Relaxed structures from a DFT study of interstitial N in a stack of amorphous SiO2 between Mo(110) electrodes with 1.8 more O per nm²

They can include metastable forms and reference structures, such as a clean host or a free molecule. Learned potentials proposed many of the starting structures, and made any amorphous part.

A periodic cell (Mo80NO88Si42), relaxed in r2SCAN:
211
Lattice="10.3305 0 0 -0.961 10.8722 0 0.6395 -0.0669 28.3016" pbc="T T T"
Mo 8.217 0.382 0.041
Mo 0.265 2.458 0.012
Mo 8.032 3.045 0.032
Mo 5.317 3.741 0.035
Mo 2.805 4.238 0.012
Mo 5.101 6.383 0.007
Mo 2.43 7.152 0.046
Mo 2.989 1.673 0.079
Mo 7.346 8.482 0.102
Mo 2.1 9.789 0.071
Mo -0.415 10.689 0.058
Mo 7.718 5.755 0.15
Mo 3.45 10.82 2.141
Mo 9.395 1.344 2.2
Mo 6.763 2.03 2.194
Mo 4.169 2.681 2.223
Mo 1.478 3.392 2.204
Mo 9.17 4.054 2.225
Mo 6.532 4.741 2.201
Mo 3.886 5.434 2.176
Mo 1.224 6.105 2.213
Mo 8.931 6.774 2.204
Mo 6.237 7.476 2.175
Mo 3.647 8.128 2.189
Mo 0.998 8.841 2.182
Mo 8.694 9.497 2.176
Mo 6.036 10.215 2.187
Mo 1.712 0.69 2.257
Mo 8.199 0.33 4.427
Mo 5.583 0.989 4.431
Mo 2.93 1.656 4.436
Mo 7.978 3.033 4.434
Mo 5.331 3.702 4.446
Mo 2.683 4.392 4.423
Mo 7.718 5.76 4.433
Mo 5.07 6.423 4.41
Mo 2.439 7.121 4.42
Mo -0.204 7.805 4.423
Mo 7.478 8.49 4.424
Mo 4.841 9.143 4.407
Mo 2.199 9.824 4.419
Mo -0.454 10.53 4.429
Mo 0.271 2.385 4.45
Mo 0.042 5.093 4.451
Mo 3.859 5.409 6.639
Mo 6.273 7.463 6.6
Mo 1.011 8.823 6.623
Mo 3.434 10.828 6.59
Mo 1.715 0.683 6.679
Mo 9.417 1.362 6.719
Mo 6.761 2.032 6.697
Mo 4.114 2.697 6.678
Mo 1.48 3.378 6.658
Mo 9.159 4.077 6.698
Mo 6.511 4.709 6.651
Mo 1.229 6.088 6.686
Mo 8.914 6.804 6.656
Mo 3.649 8.104 6.675
Mo 8.703 9.537 6.675
Mo 6.051 10.135 6.743
Mo 5.542 0.864 8.681
Mo 5.166 6.39 8.696
Mo 2.989 1.555 8.773
Mo -0.01 5.05 8.796
Mo 7.718 5.871 8.788
Mo -0.242 7.83 8.814
Mo 7.332 8.516 8.758
Mo 2.261 9.813 8.75
Mo 8.448 0.592 8.928
Mo 7.848 3.058 8.925
Mo 5.23 3.76 8.933
Mo 2.633 4.316 8.913
Mo 2.464 7.169 8.862
N 5.947 10.192 8.909
Mo -0.369 10.337 8.913
Mo 0.265 2.547 8.956
Mo 4.705 8.797 9.524
O 1.952 2.691 10.043
O 9.344 6.237 10.272
O 10.027 0.822 10.388
O 4.123 6.977 10.51
O 6.536 3.315 10.603
O 6.591 8.492 10.813
Si 1.085 8.96 10.786
Si 4.221 5.32 10.884
O 2.657 5.055 11.39
Si 9.734 6.638 11.827
O 0.611 7.726 11.78
O 1.634 10.002 11.922
Si 9.739 0.694 12.012
Si 6.528 4.024 12.066
O 5.249 5.021 12.158
Si 7.378 8.673 12.206
O 8.093 10.14 12.245
O 8.073 4.595 12.36
O 8.925 2.015 12.455
O 0.187 5.334 12.465
O 8.457 7.447 12.46
Si 1.698 4.759 12.665
O 0.719 0.731 12.92
O 1.712 3.17 12.985
O 3.962 9.981 13.013
O 6.723 2.98 13.341
Si 8.363 3.256 13.328
Si 2.378 10.228 13.316
O 6.324 8.741 13.445
Si 1.664 1.736 13.743
O 3.052 0.892 13.833
O 2.365 5.529 13.901
Si 5.057 9.471 14.107
O 1.926 9.161 14.474
O 9.231 3.513 14.667
O 5.423 10.819 14.932
O 4.333 8.393 15.075
O 1.038 2.034 15.218
O 5.321 2.436 15.517
Si 2.345 5.384 15.503
Si 2.81 8.408 15.625
Si 0.08 3.225 15.791
O 3.715 4.611 15.898
Si 6.217 1.148 15.973
O 1.015 4.553 15.984
O 2.305 6.918 16.025
O 7.717 1.603 16.345
Si 4.892 3.678 16.472
O 6.267 4.497 16.843
O 2.763 9.309 16.962
O 9.761 2.762 17.221
O 5.536 0.669 17.366
O 5.237 6.841 17.363
Si 8.662 1.615 17.65
O 0.332 9.844 17.718
O 4.319 3.031 17.843
O 9.351 0.172 17.855
Si 6.397 5.752 17.858
O 7.949 6.206 18.07
Si 1.881 10.042 18.079
O 3.12 0.754 18.252
Si 4.532 1.514 18.334
Si 9.372 10.065 18.658
Si 4.458 6.682 18.816
O 2.894 6.225 18.889
O 8.708 8.603 18.858
O 7.793 1.829 19.025
O 0.186 6.632 19.086
Si 8.92 7.021 19.125
O 5.576 5.547 19.295
O 2.226 9.393 19.495
O 4.679 8.075 19.561
O 5.233 1.535 19.789
Si 1.586 6.299 19.889
Si 6.773 1.132 20.104
O 5.872 10.378 20.133
O 9.82 10.739 20.073
O 8.366 6.712 20.605
O 1.392 4.9 20.683
Si 5.196 9.035 20.736
O 1.965 7.384 21.033
Si 2.319 8.965 21.036
O 7.121 1.658 21.58
O 6.348 8.274 21.569
O 3.82 9.307 21.589
Si -0.202 10.54 21.659
Si 7.4 7.062 21.836
O 1.168 9.709 21.876
Si 1.273 4.358 22.198
O 8.798 9.797 22.219
O 10.278 3.42 22.342
O 6.588 5.75 22.253
O 1.003 1.032 22.485
O 2.53 3.376 22.593
Si 7.428 1.55 23.144
O 8.29 7.466 23.129
O 4.906 4.178 23.231
Si 10.367 2.072 23.26
O 1.254 5.587 23.263
O 8.987 1.246 23.404
Si 5.791 5.462 23.611
Si 8.452 9.002 23.586
O 7.241 3.002 23.79
Si 3.571 3.519 23.822
O 6.502 0.471 23.916
O 4.853 6.686 24.053
O 7.124 9.389 24.435
O 9.784 9.207 24.493
O 3.988 2.228 24.712
O 0.503 2.556 24.74
O 4.407 9.092 24.739
Si 1.776 5.643 24.819
O 2.959 4.545 24.906
O 6.79 5.214 24.888
Si 5.71 10.065 24.905
O 2.469 7.123 25.062
Si 7.239 3.702 25.225
Si 4.061 7.557 25.152
O 0.474 5.078 25.681
O 8.665 3.539 25.987
O 6.085 2.995 26.145
Si 10.386 3.458 26.058
Si 9.874 9.27 26.083
Si 4.493 2.329 26.289
O 5.76 10.449 26.486
O 4.626 7.374 26.7
O 9.241 7.907 26.734
O 9.14 10.583 26.708
O 1.029 9.328 26.805
O 2.464 5.517 27.218
Mo 5.502 9.038 28.143
Mo 6.19 0.818 28.231
Mo 0.751 5.098 28.272
Mo 0.368 7.654 28.291

A periodic cell (Mo80NO88Si42), relaxed in r2SCAN:
211
Lattice="10.3305 0 0 -0.961 10.8722 0 0.6395 -0.0669 28.3016" pbc="T T T"
Mo 0.238 2.508 0.023
Mo 8.001 3.096 0.045
Mo 5.292 3.796 0.048
Mo 2.761 4.297 0.026
Mo 5.065 6.429 0.019
Mo 2.424 7.194 0.049
Mo -0.275 7.778 0.013
Mo 8.185 0.447 0.065
Mo 2.96 1.72 0.1
Mo 7.326 8.527 0.118
Mo 2.078 9.833 0.089
Mo -0.447 10.745 0.063
Mo 7.702 5.819 0.159
Mo 4.382 0.001 2.161
Mo 9.361 1.393 2.218
Mo 6.728 2.089 2.211
Mo 4.139 2.745 2.233
Mo 1.45 3.445 2.213
Mo 9.138 4.108 2.245
Mo 6.503 4.798 2.208
Mo 3.859 5.486 2.187
Mo 1.195 6.156 2.229
Mo 8.905 6.824 2.218
Mo 6.215 7.536 2.187
Mo 3.617 8.184 2.22
Mo 0.97 8.89 2.189
Mo 8.671 9.545 2.183
Mo 6.004 10.269 2.192
Mo 1.683 0.75 2.27
Mo 8.181 0.39 4.431
Mo 5.548 1.052 4.445
Mo 2.888 1.719 4.447
Mo 7.945 3.097 4.441
Mo 2.647 4.452 4.442
Mo 7.691 5.819 4.444
Mo 5.047 6.477 4.43
Mo 2.417 7.187 4.439
Mo -0.227 7.858 4.447
Mo 7.446 8.545 4.432
Mo 4.82 9.202 4.42
Mo 2.17 9.899 4.444
Mo -0.473 10.574 4.439
Mo 0.227 2.437 4.485
Mo 5.298 3.765 4.46
Mo 0.017 5.144 4.472
Mo 4.353 0.021 6.633
Mo 6.261 7.534 6.628
Mo 0.997 8.881 6.647
Mo 1.66 0.746 6.694
Mo 9.39 1.414 6.697
Mo 6.736 2.079 6.723
Mo 4.072 2.768 6.689
Mo 1.446 3.441 6.678
Mo 9.124 4.132 6.704
Mo 6.49 4.781 6.661
Mo 3.832 5.496 6.67
Mo 1.204 6.14 6.727
Mo 8.89 6.855 6.666
Mo 3.617 8.158 6.654
Mo 8.669 9.584 6.721
Mo 6.029 10.218 6.685
Mo 2.193 9.923 8.748
Mo 5.479 1.144 8.839
Mo 2.906 1.656 8.782
Mo -0.035 5.097 8.824
Mo 7.682 5.924 8.789
Mo 5.127 6.494 8.775
Mo 4.864 9.296 8.837
Mo 0.131 2.509 8.929
Mo 7.837 3.079 8.88
Mo 5.202 3.92 8.932
Mo 2.526 7.287 8.932
Mo -0.238 7.902 8.865
Mo -0.423 10.417 8.899
Mo 8.149 0.401 8.956
Mo 2.573 4.361 8.961
Mo 7.42 8.47 8.97
O 1.8 2.752 10.048
N 5.616 10.737 9.964
O 9.362 6.275 10.334
O 9.839 0.694 10.387
O 6.417 3.141 10.566
O 4.111 6.924 10.576
Si 1.22 8.693 10.822
Si 4.259 5.312 10.933
O 7.158 8.339 10.889
O 2.679 4.965 11.341
O 1.776 9.849 11.844
Si 9.817 6.504 11.913
O 0.704 7.579 11.922
Si 9.796 0.573 12.03
Si 6.51 3.867 12.032
O 5.273 4.913 12.185
O 8.09 4.382 12.252
O 0.232 5.129 12.434
Si 7.642 8.537 12.402
O 8.4 9.974 12.501
O 0.917 0.813 12.631
O 8.896 1.783 12.587
Si 1.782 4.68 12.661
O 8.614 7.247 12.74
O 4.057 9.889 13.024
O 1.974 3.135 13.072
O 6.706 2.866 13.337
Si 8.35 3.111 13.318
Si 2.468 10.095 13.276
O 6.422 8.649 13.467
Si 1.773 1.655 13.687
O 3.108 0.74 13.828
O 2.401 5.56 13.851
Si 5.141 9.378 14.116
O 1.992 9.021 14.418
O 9.23 3.45 14.634
O 5.498 10.725 14.95
O 1.001 1.89 15.108
O 4.4 8.308 15.086
Si 2.394 5.314 15.446
O 5.355 2.353 15.501
Si 2.863 8.313 15.605
Si 0.108 3.122 15.715
O 3.766 4.535 15.816
O 1.079 4.431 15.881
Si 6.255 1.071 15.964
O 2.359 6.827 16.033
O 7.743 1.564 16.336
Si 4.922 3.606 16.439
O 6.285 4.429 16.848
O 2.77 9.243 16.923
O 9.819 2.683 17.169
O 5.568 0.604 17.36
O 5.246 6.772 17.365
Si 8.699 1.568 17.63
O 0.345 9.792 17.707
O 9.363 0.115 17.84
O 4.314 2.966 17.799
Si 6.405 5.684 17.865
O 7.954 6.15 18.089
Si 1.9 9.974 18.051
O 3.151 0.683 18.24
Si 4.555 1.459 18.311
Si 9.386 10.017 18.649
Si 4.474 6.634 18.824
O 2.907 6.193 18.909
O 8.718 8.558 18.857
O 7.837 1.798 19.011
O 0.192 6.593 19.093
Si 8.925 6.977 19.135
O 5.583 5.489 19.304
O 2.237 9.316 19.467
O 4.717 8.034 19.552
O 5.264 1.52 19.761
Si 1.593 6.269 19.898
Si 6.801 1.113 20.086
O 5.887 10.358 20.124
O 9.824 10.706 20.062
O 8.376 6.688 20.622
O 1.395 4.87 20.69
Si 5.21 9.014 20.723
O 1.962 7.355 21.048
Si 2.323 8.935 21.021
O 7.139 1.649 21.565
O 6.359 8.267 21.573
O 3.826 9.284 21.564
Si -0.199 10.522 21.65
Si 7.406 7.052 21.847
O 1.18 9.701 21.855
Si 1.264 4.341 22.207
O 8.802 9.782 22.218
O 10.268 3.404 22.348
O 6.58 5.748 22.264
O 0.992 1.016 22.482
O 2.517 3.36 22.615
Si 7.421 1.546 23.135
O 8.285 7.463 23.146
O 4.889 4.183 23.243
Si 10.36 2.056 23.265
O 1.241 5.577 23.262
O 8.976 1.235 23.415
Si 5.779 5.465 23.62
Si 8.436 9.005 23.591
O 7.224 2.994 23.792
Si 3.558 3.523 23.84
O 6.483 0.472 23.899
O 4.842 6.689 24.064
O 7.102 9.393 24.433
O 9.756 9.227 24.513
O 3.976 2.237 24.735
O 0.492 2.546 24.747
O 4.383 9.1 24.724
Si 1.756 5.648 24.819
O 2.943 4.554 24.921
O 6.78 5.211 24.893
Si 5.685 10.072 24.895
O 2.447 7.133 25.048
Si 4.038 7.568 25.147
Si 7.227 3.698 25.226
O 0.451 5.081 25.674
O 8.651 3.535 25.99
Si 10.373 3.463 26.057
Si 9.839 9.281 26.103
O 6.07 3.01 26.163
Si 4.476 2.354 26.31
O 5.721 10.465 26.477
O 4.593 7.405 26.702
O 9.079 10.572 26.745
O 9.225 7.91 26.755
O 0.994 9.372 26.82
O 2.417 5.576 27.222
Mo 5.451 9.096 28.147
Mo 6.16 0.859 28.235
Mo 0.723 5.137 28.286

A periodic cell (Mo80NO88Si42), relaxed in r2SCAN:
211
Lattice="10.3305 0 0 -0.961 10.8722 0 0.6395 -0.0669 28.3016" pbc="T T T"
Mo 8.193 0.4 0.032
Mo 0.242 2.474 0.01
Mo 7.999 3.068 0.032
Mo 5.292 3.755 0.028
Mo 2.771 4.252 0.002
Mo 5.072 6.393 0.007
Mo 2.415 7.167 0.04
Mo -0.289 7.729 -0.003
Mo 2.963 1.684 0.078
Mo 7.687 5.776 0.14
Mo 7.325 8.496 0.103
Mo 2.083 9.794 0.063
Mo -0.443 10.717 0.053
Mo 3.422 10.835 2.14
Mo 1.685 0.713 2.248
Mo 9.363 1.361 2.192
Mo 6.735 2.05 2.186
Mo 4.14 2.71 2.211
Mo 1.45 3.41 2.195
Mo 9.138 4.077 2.224
Mo 6.505 4.764 2.201
Mo 3.862 5.447 2.167
Mo 1.2 6.122 2.214
Mo 8.909 6.79 2.195
Mo 6.213 7.494 2.176
Mo 3.622 8.142 2.2
Mo 0.972 8.858 2.17
Mo 8.667 9.509 2.164
Mo 6.007 10.228 2.178
Mo 8.176 0.344 4.42
Mo 5.548 1.02 4.408
Mo 2.895 1.682 4.419
Mo 0.226 2.409 4.447
Mo 7.951 3.053 4.426
Mo 5.299 3.729 4.443
Mo 2.654 4.411 4.423
Mo 7.688 5.782 4.44
Mo 5.045 6.451 4.43
Mo 2.421 7.131 4.412
Mo -0.238 7.818 4.415
Mo 7.454 8.494 4.409
Mo 4.827 9.163 4.408
Mo 2.175 9.848 4.423
Mo -0.487 10.545 4.419
Mo 0.009 5.113 4.454
Mo 4.392 -0.005 6.586
Mo 1.643 0.733 6.638
Mo 6.496 4.723 6.637
Mo 0.983 8.828 6.595
Mo 6.038 10.171 6.634
Mo 9.371 1.371 6.71
Mo 6.74 2.035 6.686
Mo 4.083 2.719 6.66
Mo 1.443 3.405 6.651
Mo 9.125 4.096 6.694
Mo 3.837 5.441 6.67
Mo 1.204 6.103 6.683
Mo 8.879 6.824 6.663
Mo 6.253 7.508 6.664
Mo 3.628 8.126 6.692
Mo 8.667 9.534 6.674
Mo 2.116 9.968 8.633
Mo 5.574 0.958 8.719
Mo 2.946 1.638 8.741
Mo 8.206 0.343 8.84
Mo -0.018 5.073 8.795
Mo 7.69 5.864 8.805
Mo 5.163 6.34 8.777
Mo -0.241 7.885 8.808
Mo 0.146 2.499 8.923
Mo 7.83 3.07 8.899
Mo 5.243 3.813 8.94
Mo 2.562 4.3 8.918
Mo 2.476 7.13 8.903
Mo 7.331 8.567 8.945
Mo -0.413 10.392 8.889
Mo 4.711 9.214 8.95
O 1.827 2.669 10.023
N 2.959 8.794 10.051
O 9.37 6.323 10.29
O 9.913 0.762 10.36
O 6.51 3.156 10.604
O 4.211 6.7 10.554
Si 4.217 5.106 10.944
O 7 8.368 10.867
Si 1.384 8.944 10.853
O 2.616 4.9 11.359
O 0.877 7.607 11.688
Si 9.887 6.666 11.829
Si 9.785 0.711 12.005
Si 6.509 3.837 12.09
O 1.626 9.996 12.059
O 5.167 4.731 12.247
Si 7.577 8.664 12.333
O 9.059 2.085 12.425
O 7.993 4.551 12.384
O 8.135 10.19 12.393
O 0.193 5.283 12.452
O 8.734 7.517 12.622
Si 1.705 4.712 12.682
O 0.804 0.751 12.851
O 1.762 3.156 13.098
O 4.009 9.981 13.094
O 6.801 2.791 13.341
Si 8.402 3.239 13.339
O 6.39 8.674 13.447
Si 2.43 10.211 13.418
Si 1.685 1.697 13.794
O 3.072 0.863 13.95
O 2.374 5.556 13.871
Si 5.137 9.429 14.13
O 1.995 9.128 14.564
O 9.244 3.524 14.689
O 5.55 10.765 14.955
O 4.417 8.358 15.111
O 0.982 1.953 15.242
O 5.403 2.399 15.499
Si 2.4 5.345 15.47
Si 2.899 8.353 15.68
Si 0.096 3.204 15.803
O 3.773 4.556 15.814
Si 6.297 1.113 15.966
O 1.081 4.501 15.958
O 2.39 6.857 16.047
O 7.784 1.587 16.362
Si 4.944 3.644 16.433
O 6.297 4.486 16.832
O 2.843 9.216 17.043
O 5.588 0.64 17.348
O 9.789 2.783 17.253
O 5.242 6.82 17.379
Si 8.716 1.609 17.674
O 0.386 9.776 17.748
O 4.348 3.003 17.798
O 9.434 0.18 17.872
Si 6.408 5.731 17.862
O 7.955 6.201 18.081
Si 1.934 10.004 18.101
O 3.157 0.725 18.193
Si 4.566 1.489 18.295
Si 9.423 10.043 18.675
Si 4.469 6.654 18.834
O 2.905 6.204 18.906
O 8.718 8.599 18.872
O 7.826 1.798 19.039
O 0.195 6.629 19.083
Si 8.929 7.015 19.132
O 5.588 5.511 19.298
O 4.692 8.038 19.594
O 2.274 9.443 19.555
O 5.248 1.523 19.759
Si 1.589 6.292 19.892
Si 6.78 1.113 20.101
O 5.867 10.359 20.145
O -0.457 10.712 20.092
O 8.386 6.699 20.616
O 1.381 4.894 20.684
Si 5.207 9.013 20.758
O 1.963 7.381 21.033
Si 2.338 8.957 21.076
O 7.107 1.651 21.578
O 6.375 8.269 21.582
O 3.843 9.268 21.635
Si -0.179 10.523 21.683
Si 7.419 7.05 21.845
O 1.188 9.692 21.929
Si 1.26 4.352 22.197
O 8.807 9.787 22.223
O 10.269 3.408 22.338
O 6.593 5.745 22.258
O 1.006 1.021 22.506
O 2.518 3.373 22.594
Si 7.419 1.549 23.141
O 8.301 7.455 23.144
O 4.892 4.184 23.226
Si 10.36 2.065 23.263
O 1.236 5.583 23.26
O 8.977 1.241 23.401
Si 5.78 5.465 23.608
Si 8.45 8.996 23.59
O 7.229 3.001 23.787
Si 3.559 3.524 23.82
O 6.494 0.471 23.916
O 4.843 6.692 24.044
O 7.117 9.385 24.433
O 9.779 9.212 24.499
O 3.975 2.234 24.711
O 0.487 2.559 24.743
O 4.399 9.096 24.741
Si 1.76 5.648 24.814
O 2.945 4.551 24.904
O 6.769 5.212 24.891
Si 5.704 10.065 24.902
O 2.456 7.13 25.049
Si 4.048 7.56 25.144
Si 7.222 3.701 25.221
O 0.455 5.086 25.675
O 8.647 3.546 25.983
O 6.071 2.992 26.145
Si 10.366 3.468 26.054
Si 9.86 9.278 26.088
Si 4.474 2.339 26.289
O 5.755 10.456 26.484
O 4.607 7.375 26.694
O 9.226 7.916 26.737
O 9.115 10.589 26.705
O 1.012 9.353 26.812
O 2.435 5.54 27.209
Mo 5.467 9.06 28.14
Mo 6.163 0.833 28.226
Mo 0.728 5.115 28.264

A periodic cell (Mo80NO88Si42), relaxed in r2SCAN:
211
Lattice="10.3305 0 0 -0.961 10.8722 0 0.6395 -0.0669 28.3016" pbc="T T T"
Mo 8.178 0.398 0.041
Mo 0.235 2.474 0.01
Mo 7.993 3.067 0.041
Mo 5.284 3.758 0.032
Mo 2.765 4.267 0.015
Mo 5.072 6.395 0.01
Mo 2.419 7.165 0.034
Mo -0.286 7.735 0.007
Mo 2.945 1.683 0.087
Mo 7.697 5.778 0.146
Mo 7.324 8.498 0.117
Mo 2.072 9.785 0.058
Mo -0.464 10.727 0.05
Mo 9.35 1.354 2.206
Mo 6.719 2.051 2.191
Mo 4.128 2.703 2.224
Mo 1.435 3.407 2.204
Mo 9.131 4.068 2.232
Mo 6.493 4.756 2.206
Mo 3.85 5.437 2.171
Mo 1.189 6.116 2.22
Mo 8.897 6.78 2.205
Mo 6.203 7.486 2.17
Mo 3.606 8.143 2.203
Mo 0.96 8.854 2.169
Mo 8.66 9.501 2.171
Mo 5.991 10.233 2.179
Mo 3.411 10.836 2.15
Mo 1.675 0.705 2.254
Mo 8.168 0.348 4.422
Mo 5.532 1.008 4.421
Mo 2.871 1.69 4.423
Mo 7.934 3.05 4.433
Mo 5.288 3.722 4.448
Mo 2.64 4.403 4.434
Mo 7.679 5.77 4.436
Mo 5.031 6.446 4.424
Mo 2.398 7.135 4.41
Mo -0.241 7.804 4.428
Mo 7.443 8.501 4.411
Mo 4.817 9.155 4.398
Mo 2.163 9.853 4.43
Mo -0.485 10.545 4.426
Mo 0.224 2.394 4.465
Mo 0 5.093 4.465
Mo 4.331 -0.001 6.565
Mo 3.803 5.443 6.641
Mo 6.264 7.47 6.622
Mo 3.588 8.132 6.65
Mo 0.963 8.831 6.613
Mo 1.659 0.7 6.682
Mo 9.368 1.354 6.704
Mo 6.713 2.039 6.702
Mo 4.071 2.703 6.702
Mo 1.431 3.393 6.672
Mo 9.096 4.104 6.711
Mo 6.479 4.734 6.658
Mo 1.186 6.099 6.708
Mo 8.867 6.82 6.666
Mo 8.659 9.512 6.656
Mo 6 10.159 6.652
Mo 5.028 6.468 8.714
Mo 4.781 9.231 8.722
Mo 2.162 9.864 8.736
Mo 5.579 0.989 8.849
Mo 2.959 1.609 8.786
Mo -0.084 5.065 8.798
Mo -0.306 7.845 8.804
Mo 8.268 0.276 8.86
Mo 0.152 2.472 8.911
Mo 7.867 3.027 8.938
Mo 2.56 4.319 8.947
Mo 7.584 5.803 8.921
Mo 2.447 7.228 8.901
Mo -0.41 10.383 8.894
Mo 5.173 3.984 8.961
Mo 7.349 8.488 8.959
N 7.112 1.496 9.947
O 1.828 2.709 10.026
O 9.288 6.271 10.322
O 9.943 0.79 10.361
O 6.83 4.132 10.43
O 3.993 6.976 10.5
Si 1.177 8.922 10.803
Si 4.202 5.382 10.929
O 7.012 8.409 10.874
O 2.663 4.958 11.366
O 0.741 7.602 11.692
Si 9.792 6.606 11.871
Si 9.751 0.782 11.996
O 1.656 9.916 12.003
Si 6.632 4.334 12.053
O 5.26 5.184 12.205
Si 7.573 8.719 12.346
O 9.069 2.192 12.426
O 8.087 10.266 12.405
O 0.23 5.262 12.452
O 8.134 4.858 12.557
Si 1.746 4.725 12.679
O 8.695 7.55 12.654
O 0.8 0.783 12.799
O 6.776 3.07 13.106
O 1.835 3.167 13.085
O 3.999 9.96 13.071
Si 8.411 3.371 13.312
O 6.382 8.688 13.45
Si 2.417 10.172 13.382
Si 1.693 1.701 13.759
O 3.054 0.825 13.911
O 2.397 5.583 13.866
Si 5.13 9.447 14.118
O 1.99 9.106 14.55
O 9.205 3.542 14.712
O 5.562 10.804 14.895
O 4.423 8.395 15.127
O 0.967 1.964 15.196
O 5.489 2.442 15.44
Si 2.418 5.349 15.461
Si 2.9 8.357 15.68
Si 0.092 3.209 15.787
O 3.799 4.561 15.777
Si 6.324 1.126 15.936
O 1.095 4.497 15.934
O 2.411 6.855 16.052
O 7.811 1.563 16.363
Si 4.984 3.663 16.389
O 6.321 4.517 16.808
O 2.831 9.211 17.047
O 9.805 2.783 17.246
O 5.575 0.642 17.289
O 5.249 6.839 17.374
Si 8.734 1.61 17.679
O 4.375 3.006 17.738
O 0.391 9.755 17.781
O 9.458 0.187 17.89
Si 6.417 5.75 17.852
O 3.148 0.744 18.14
O 7.962 6.219 18.079
Si 1.939 10.017 18.104
Si 4.566 1.493 18.245
Si 9.43 10.044 18.702
Si 4.475 6.66 18.827
O 2.91 6.21 18.896
O 8.713 8.607 18.905
O 7.83 1.802 19.036
O 0.199 6.634 19.075
Si 8.933 7.02 19.14
O 5.592 5.513 19.282
O 4.696 8.039 19.599
O 2.321 9.517 19.57
O 5.243 1.521 19.71
Si 1.595 6.304 19.882
Si 6.769 1.121 20.089
O 5.866 10.367 20.14
O -0.444 10.72 20.111
O 8.396 6.683 20.622
O 1.394 4.911 20.682
Si 5.218 9.017 20.758
O 1.964 7.411 21.005
Si 2.357 8.981 21.077
O 7.057 1.668 21.573
O 6.397 8.277 21.57
O 3.863 9.265 21.648
Si -0.164 10.527 21.702
Si 7.423 7.047 21.845
O 1.209 9.705 21.942
Si 1.266 4.363 22.194
O 8.826 9.78 22.233
O 10.275 3.417 22.325
O 6.583 5.749 22.254
O 1.013 1.027 22.523
O 2.52 3.381 22.595
Si 7.403 1.556 23.13
O 8.299 7.449 23.148
O 4.891 4.184 23.234
Si 10.352 2.075 23.252
O 1.239 5.594 23.255
O 8.967 1.249 23.351
Si 5.776 5.469 23.608
Si 8.452 8.99 23.595
O 7.226 3.002 23.793
Si 3.555 3.529 23.826
O 6.495 0.472 23.916
O 4.837 6.696 24.041
O 7.119 9.388 24.433
O 9.779 9.196 24.511
O 3.965 2.241 24.723
O 0.459 2.564 24.739
O 4.401 9.098 24.747
Si 1.753 5.655 24.813
O 2.938 4.558 24.906
O 6.768 5.218 24.889
Si 5.706 10.069 24.907
O 2.451 7.137 25.048
Si 4.045 7.562 25.145
Si 7.214 3.706 25.226
O 0.443 5.091 25.664
O 8.637 3.55 25.994
O 6.061 3.002 26.149
Si 10.356 3.476 26.053
Si 9.845 9.262 26.099
Si 4.462 2.352 26.302
O 5.758 10.46 26.489
O 4.602 7.365 26.693
O 9.216 7.898 26.749
O 9.091 10.568 26.714
O 0.996 9.348 26.825
O 2.419 5.545 27.209
Mo 5.431 9.066 28.148
Mo 6.142 0.832 28.233
Mo 0.725 5.105 28.273
